Relaxed structures from a DFT study of Rh(CO) adsorbed on Si-terminated MnP-type RhSi(011) (axes b < a < c)

They can include metastable forms and reference structures, such as a clean host or a free molecule. Learned potentials proposed many of the starting structures, and made any amorphous part.

A slab (CORh49Si48), relaxed in rev-vdW-DF2 with the first 48 atoms held:
99
Lattice="13.2151 0 0 -5.5688 11.9845 0 0 0 25" pbc="T T F"
Si 12.645 1.027 6
Si 5.431 1.414 6
Si 7.949 4.023 6
Si 0.735 4.41 6
Si 3.253 7.019 6
Si 9.255 7.406 6
Si -1.443 10.016 6
Si 4.559 10.403 6
Rh 10.353 0.718 6.726
Rh 1.421 2.201 6.726
Rh 5.657 3.714 6.726
Rh 9.94 5.197 6.726
Rh 0.961 6.71 6.726
Rh 5.244 8.194 6.726
Rh -3.735 9.707 6.726
Rh 0.548 11.19 6.726
Rh 3.475 0.243 6.992
Rh 7.711 1.756 6.992
Rh -1.221 3.239 6.992
Rh 3.015 4.752 6.992
Rh 7.298 6.235 6.992
Rh -1.681 7.748 6.992
Rh 2.602 9.231 6.992
Rh 6.838 10.744 6.992
Si 3.701 2.543 7.718
Si 9.702 2.93 7.718
Si -0.995 5.539 7.718
Si 5.006 5.926 7.718
Si 7.524 8.535 7.718
Si 0.31 8.922 7.718
Si 2.828 11.531 7.718
Si -4.386 11.918 7.718
Si 0.161 2.173 8.795
Si 6.162 2.559 8.795
Si 8.68 5.169 8.795
Si 1.466 5.556 8.795
Si 3.984 8.165 8.795
Si -3.23 8.552 8.795
Si -0.712 11.161 8.795
Si 5.289 11.548 8.795
Rh 6.848 0.35 9.521
Rh 11.084 1.863 9.521
Rh 2.152 3.346 9.521
Rh 6.388 4.859 9.521
Rh -2.544 6.343 9.521
Rh 1.692 7.856 9.521
Rh 5.975 9.339 9.521
Rh -3.004 10.852 9.521
Rh 4.223 1.394 9.736
Rh 8.443 2.919 9.734
Rh -0.473 4.391 9.735
Rh 3.76 5.933 9.749
Rh 8.047 7.389 9.727
Rh -0.951 8.911 9.73
Rh 3.342 10.376 9.739
Rh 7.57 11.906 9.746
Si 9.13 0.705 10.49
Si 1.935 1.08 10.489
Si 4.432 3.705 10.478
Si 10.449 4.078 10.485
Si -0.27 6.703 10.481
Si 5.776 7.074 10.5
Si 8.259 9.692 10.494
Si 1.051 10.07 10.497
Si 11.711 0.814 11.649
Si 2.293 6.787 11.65
Si 4.737 9.45 11.568
Si 5.622 0.462 11.669
Si 0.922 3.465 11.662
Si 7.015 3.792 11.664
Si 9.441 6.457 11.656
Si -2.371 9.798 11.671
Rh 6.817 10.567 12.244
Rh 3.319 0.171 12.28
Rh 7.716 1.578 12.265
Rh -1.378 3.172 12.271
Rh 3.019 4.578 12.26
Rh 7.136 6.166 12.28
Rh -1.678 7.583 12.262
Rh 2.45 9.14 12.327
Rh 0.721 1.172 12.505
Rh 5.022 2.643 12.499
Rh 9.237 4.167 12.505
Rh 0.317 5.641 12.501
Rh 4.493 7.167 12.486
Rh 8.844 8.625 12.505
Rh -0.14 10.162 12.523
Rh 4.154 11.665 12.56
Si 2.716 2.351 13.042
Si 5.241 4.954 13.042
Si -1.984 5.35 13.05
Si 9.946 1.968 13.068
Si 0.54 7.938 13.075
Si -4.157 10.931 13.057
Si 1.855 11.342 13.083
Si 6.644 8.256 13.269
Rh 4.826 9.39 14.03
C 5.452 10.719 15.176
O 5.91 11.52 15.874

A slab (CORh49Si48), relaxed in rev-vdW-DF2 with the first 48 atoms held:
99
Lattice="13.2151 0 0 -5.5688 11.9845 0 0 0 25" pbc="T T F"
Si 12.645 1.027 6
Si 5.431 1.414 6
Si 7.949 4.023 6
Si 0.735 4.41 6
Si 3.253 7.019 6
Si 9.255 7.406 6
Si -1.443 10.016 6
Si 4.559 10.403 6
Rh 10.353 0.718 6.726
Rh 1.421 2.201 6.726
Rh 5.657 3.714 6.726
Rh 9.94 5.197 6.726
Rh 0.961 6.71 6.726
Rh 5.244 8.194 6.726
Rh -3.735 9.707 6.726
Rh 0.548 11.19 6.726
Rh 3.475 0.243 6.992
Rh 7.711 1.756 6.992
Rh -1.221 3.239 6.992
Rh 3.015 4.752 6.992
Rh 7.298 6.235 6.992
Rh -1.681 7.748 6.992
Rh 2.602 9.231 6.992
Rh 6.838 10.744 6.992
Si 3.701 2.543 7.718
Si 9.702 2.93 7.718
Si -0.995 5.539 7.718
Si 5.006 5.926 7.718
Si 7.524 8.535 7.718
Si 0.31 8.922 7.718
Si 2.828 11.531 7.718
Si -4.386 11.918 7.718
Si 0.161 2.173 8.795
Si 6.162 2.559 8.795
Si 8.68 5.169 8.795
Si 1.466 5.556 8.795
Si 3.984 8.165 8.795
Si -3.23 8.552 8.795
Si -0.712 11.161 8.795
Si 5.289 11.548 8.795
Rh 6.848 0.35 9.521
Rh 11.084 1.863 9.521
Rh 2.152 3.346 9.521
Rh 6.388 4.859 9.521
Rh -2.544 6.343 9.521
Rh 1.692 7.856 9.521
Rh 5.975 9.339 9.521
Rh -3.004 10.852 9.521
Rh 4.225 1.404 9.739
Rh 8.44 2.92 9.735
Rh -0.47 4.392 9.731
Rh 3.74 5.917 9.734
Rh 8.057 7.393 9.701
Rh -0.953 8.912 9.736
Rh 3.354 10.384 9.729
Rh 7.566 11.9 9.742
Si 5.759 7.096 10.427
Si 9.127 0.708 10.481
Si 1.929 1.083 10.483
Si 4.429 3.708 10.52
Si 10.449 4.076 10.478
Si -0.271 6.7 10.484
Si 8.24 9.688 10.502
Si 1.057 10.074 10.477
Si 9.448 6.46 11.638
Si 5.611 0.482 11.671
Si 11.712 0.776 11.67
Si 0.933 3.462 11.668
Si 6.982 3.791 11.683
Si 2.296 6.771 11.657
Si 4.765 9.42 11.682
Si -2.394 9.777 11.667
Rh 7.154 6.131 12.107
Rh 2.44 9.155 12.243
Rh 3.313 0.168 12.264
Rh 7.715 1.58 12.263
Rh -1.376 3.159 12.253
Rh 3.024 4.565 12.292
Rh -1.682 7.572 12.269
Rh 6.828 10.543 12.302
Rh 4.516 7.11 12.391
Rh 0.719 1.161 12.502
Rh 9.237 4.162 12.498
Rh 0.317 5.636 12.508
Rh 8.825 8.615 12.515
Rh -0.159 10.158 12.493
Rh 4.146 11.617 12.495
Rh 5.032 2.661 12.551
Si 9.942 1.946 13.036
Si -1.988 5.335 13.042
Si 0.546 7.948 13.044
Si 1.84 11.331 13.032
Si 2.713 2.343 13.061
Si -4.159 10.926 13.057
Si 5.245 4.984 13.222
Si 6.504 8.284 13.174
Rh 6.331 6.484 14.667
C 5.274 6.92 16.149
O 4.497 7.218 16.95

A slab (CORh49Si48), relaxed in rev-vdW-DF2 with the first 48 atoms held:
99
Lattice="13.2151 0 0 -5.5688 11.9845 0 0 0 25" pbc="T T F"
Si 12.645 1.027 6
Si 5.431 1.414 6
Si 7.949 4.023 6
Si 0.735 4.41 6
Si 3.253 7.019 6
Si 9.255 7.406 6
Si -1.443 10.016 6
Si 4.559 10.403 6
Rh 10.353 0.718 6.726
Rh 1.421 2.201 6.726
Rh 5.657 3.714 6.726
Rh 9.94 5.197 6.726
Rh 0.961 6.71 6.726
Rh 5.244 8.194 6.726
Rh -3.735 9.707 6.726
Rh 0.548 11.19 6.726
Rh 3.475 0.243 6.992
Rh 7.711 1.756 6.992
Rh -1.221 3.239 6.992
Rh 3.015 4.752 6.992
Rh 7.298 6.235 6.992
Rh -1.681 7.748 6.992
Rh 2.602 9.231 6.992
Rh 6.838 10.744 6.992
Si 3.701 2.543 7.718
Si 9.702 2.93 7.718
Si -0.995 5.539 7.718
Si 5.006 5.926 7.718
Si 7.524 8.535 7.718
Si 0.31 8.922 7.718
Si 2.828 11.531 7.718
Si -4.386 11.918 7.718
Si 0.161 2.173 8.795
Si 6.162 2.559 8.795
Si 8.68 5.169 8.795
Si 1.466 5.556 8.795
Si 3.984 8.165 8.795
Si -3.23 8.552 8.795
Si -0.712 11.161 8.795
Si 5.289 11.548 8.795
Rh 6.848 0.35 9.521
Rh 11.084 1.863 9.521
Rh 2.152 3.346 9.521
Rh 6.388 4.859 9.521
Rh -2.544 6.343 9.521
Rh 1.692 7.856 9.521
Rh 5.975 9.339 9.521
Rh -3.004 10.852 9.521
Rh 4.222 1.395 9.732
Rh 8.442 2.926 9.727
Rh -0.475 4.389 9.745
Rh 3.746 5.916 9.737
Rh 8.046 7.387 9.73
Rh -0.951 8.912 9.735
Rh 7.568 11.898 9.732
Rh 3.366 10.411 9.77
Si 9.116 0.744 10.491
Si 1.923 1.085 10.49
Si 4.428 3.701 10.482
Si 10.449 4.077 10.504
Si -0.274 6.703 10.485
Si 5.757 7.067 10.477
Si 8.257 9.686 10.499
Si 1.055 10.075 10.479
Si 11.712 0.798 11.57
Si 4.74 9.404 11.639
Si 5.624 0.462 11.669
Si 0.921 3.453 11.666
Si 7.01 3.786 11.655
Si 9.449 6.467 11.669
Si 2.313 6.781 11.663
Si -2.382 9.787 11.674
Rh 3.312 0.173 12.259
Rh 7.728 1.581 12.273
Rh -1.372 3.138 12.29
Rh 3.018 4.573 12.265
Rh 7.146 6.161 12.256
Rh -1.679 7.573 12.278
Rh 2.43 9.137 12.258
Rh 6.821 10.559 12.292
Rh 4.162 11.555 12.438
Rh 5.021 2.635 12.501
Rh 9.223 4.165 12.506
Rh 0.323 5.632 12.494
Rh 4.545 7.151 12.504
Rh 8.844 8.645 12.535
Rh -0.151 10.163 12.497
Rh 0.731 1.177 12.571
Si 5.25 4.938 13.046
Si -1.979 5.317 13.045
Si 2.72 2.351 13.065
Si 0.545 7.939 13.054
Si 6.547 8.313 13.056
Si -4.151 10.951 13.082
Si 1.864 11.333 13.054
Si 9.837 2.011 13.265
Rh 11.592 0.807 14.053
C 5.295 11.644 15.326
O 4.795 10.9 16.057

A slab (CORh49Si48), relaxed in rev-vdW-DF2 with the first 48 atoms held:
99
Lattice="13.2151 0 0 -5.5688 11.9845 0 0 0 25" pbc="T T F"
Si 12.645 1.027 6
Si 5.431 1.414 6
Si 7.949 4.023 6
Si 0.735 4.41 6
Si 3.253 7.019 6
Si 9.255 7.406 6
Si -1.443 10.016 6
Si 4.559 10.403 6
Rh 10.353 0.718 6.726
Rh 1.421 2.201 6.726
Rh 5.657 3.714 6.726
Rh 9.94 5.197 6.726
Rh 0.961 6.71 6.726
Rh 5.244 8.194 6.726
Rh -3.735 9.707 6.726
Rh 0.548 11.19 6.726
Rh 3.475 0.243 6.992
Rh 7.711 1.756 6.992
Rh -1.221 3.239 6.992
Rh 3.015 4.752 6.992
Rh 7.298 6.235 6.992
Rh -1.681 7.748 6.992
Rh 2.602 9.231 6.992
Rh 6.838 10.744 6.992
Si 3.701 2.543 7.718
Si 9.702 2.93 7.718
Si -0.995 5.539 7.718
Si 5.006 5.926 7.718
Si 7.524 8.535 7.718
Si 0.31 8.922 7.718
Si 2.828 11.531 7.718
Si -4.386 11.918 7.718
Si 0.161 2.173 8.795
Si 6.162 2.559 8.795
Si 8.68 5.169 8.795
Si 1.466 5.556 8.795
Si 3.984 8.165 8.795
Si -3.23 8.552 8.795
Si -0.712 11.161 8.795
Si 5.289 11.548 8.795
Rh 6.848 0.35 9.521
Rh 11.084 1.863 9.521
Rh 2.152 3.346 9.521
Rh 6.388 4.859 9.521
Rh -2.544 6.343 9.521
Rh 1.692 7.856 9.521
Rh 5.975 9.339 9.521
Rh -3.004 10.852 9.521
Rh 4.223 1.395 9.735
Rh 8.456 2.937 9.749
Rh -0.472 4.393 9.727
Rh 3.745 5.915 9.73
Rh 8.038 7.38 9.739
Rh -0.949 8.91 9.746
Rh 3.35 10.382 9.736
Rh 7.57 11.907 9.734
Si 9.128 0.709 10.478
Si 1.93 1.082 10.485
Si 4.426 3.706 10.481
Si 10.472 4.078 10.5
Si -0.26 6.696 10.495
Si 5.747 7.074 10.497
Si 8.257 9.694 10.49
Si 1.062 10.069 10.489
Si 6.989 3.791 11.65
Si 9.433 6.455 11.568
Si -2.376 9.802 11.649
Si 5.618 0.469 11.662
Si 11.711 0.797 11.664
Si 0.922 3.461 11.656
Si 2.325 6.802 11.671
Si 4.75 9.451 11.669
Rh -1.702 7.571 12.244
Rh 3.318 0.176 12.271
Rh 7.715 1.582 12.261
Rh -1.383 3.171 12.28
Rh 3.018 4.587 12.262
Rh 7.146 6.144 12.327
Rh 2.446 9.159 12.28
Rh 6.844 10.567 12.265
Rh 0.718 1.171 12.505
Rh 5.013 2.645 12.501
Rh 9.189 4.171 12.486
Rh 0.325 5.629 12.505
Rh 4.556 7.166 12.523
Rh -0.152 10.16 12.505
Rh 4.149 11.632 12.499
Rh 8.851 8.669 12.56
Si 9.937 1.958 13.042
Si 2.712 2.354 13.05
Si 1.844 11.339 13.042
Si 5.236 4.942 13.075
Si 0.539 7.935 13.057
Si 6.551 8.346 13.083
Si -4.141 10.956 13.068
Si -1.875 5.26 13.269
Rh 9.521 6.394 14.03
C -3.071 7.724 15.176
O -2.615 8.526 15.874

A slab (CORh49Si48), relaxed in rev-vdW-DF2 with the first 48 atoms held:
99
Lattice="13.2151 0 0 -5.5688 11.9845 0 0 0 25" pbc="T T F"
Si 12.645 1.027 6
Si 5.431 1.414 6
Si 7.949 4.023 6
Si 0.735 4.41 6
Si 3.253 7.019 6
Si 9.255 7.406 6
Si -1.443 10.016 6
Si 4.559 10.403 6
Rh 10.353 0.718 6.726
Rh 1.421 2.201 6.726
Rh 5.657 3.714 6.726
Rh 9.94 5.197 6.726
Rh 0.961 6.71 6.726
Rh 5.244 8.194 6.726
Rh -3.735 9.707 6.726
Rh 0.548 11.19 6.726
Rh 3.475 0.243 6.992
Rh 7.711 1.756 6.992
Rh -1.221 3.239 6.992
Rh 3.015 4.752 6.992
Rh 7.298 6.235 6.992
Rh -1.681 7.748 6.992
Rh 2.602 9.231 6.992
Rh 6.838 10.744 6.992
Si 3.701 2.543 7.718
Si 9.702 2.93 7.718
Si -0.995 5.539 7.718
Si 5.006 5.926 7.718
Si 7.524 8.535 7.718
Si 0.31 8.922 7.718
Si 2.828 11.531 7.718
Si -4.386 11.918 7.718
Si 0.161 2.173 8.795
Si 6.162 2.559 8.795
Si 8.68 5.169 8.795
Si 1.466 5.556 8.795
Si 3.984 8.165 8.795
Si -3.23 8.552 8.795
Si -0.712 11.161 8.795
Si 5.289 11.548 8.795
Rh 6.848 0.35 9.521
Rh 11.084 1.863 9.521
Rh 2.152 3.346 9.521
Rh 6.388 4.859 9.521
Rh -2.544 6.343 9.521
Rh 1.692 7.856 9.521
Rh 5.975 9.339 9.521
Rh -3.004 10.852 9.521
Rh 4.227 1.396 9.73
Rh 8.439 2.912 9.742
Rh -0.471 4.4 9.739
Rh 3.744 5.916 9.735
Rh 8.049 7.388 9.731
Rh -0.956 8.913 9.733
Rh 3.361 10.389 9.701
Rh 7.566 11.908 9.736
Si 1.064 10.091 10.426
Si 9.112 0.7 10.502
Si 1.929 1.086 10.477
Si 4.431 3.704 10.481
Si 10.448 4.08 10.482
Si -0.266 6.705 10.519
Si 5.753 7.072 10.478
Si 8.248 9.696 10.484
Si 4.751 9.456 11.638
Si 5.637 0.431 11.681
Si 11.693 0.789 11.667
Si 0.915 3.478 11.671
Si 7.016 3.772 11.67
Si 9.451 6.457 11.668
Si 2.285 6.787 11.684
Si -2.402 9.766 11.657
Rh 2.457 9.127 12.108
Rh 3.312 0.166 12.243
Rh 7.7 1.554 12.302
Rh -1.384 3.163 12.263
Rh 3.018 4.576 12.262
Rh 7.142 6.155 12.253
Rh -1.673 7.561 12.29
Rh 6.837 10.568 12.269
Rh -0.181 10.105 12.39
Rh 0.713 1.169 12.493
Rh 5.018 2.629 12.494
Rh 9.237 4.157 12.502
Rh 4.541 7.158 12.498
Rh 8.835 8.632 12.507
Rh 4.128 11.611 12.515
Rh 0.335 5.657 12.551
Si 2.713 2.342 13.032
Si 5.245 4.942 13.036
Si 6.53 8.331 13.041
Si -4.15 10.944 13.044
Si 9.928 1.937 13.056
Si -1.984 5.339 13.06
Si 0.547 7.98 13.221
Si 1.807 11.28 13.173
Rh 1.625 9.482 14.667
C 0.555 9.919 16.14
O -0.23 10.219 16.933
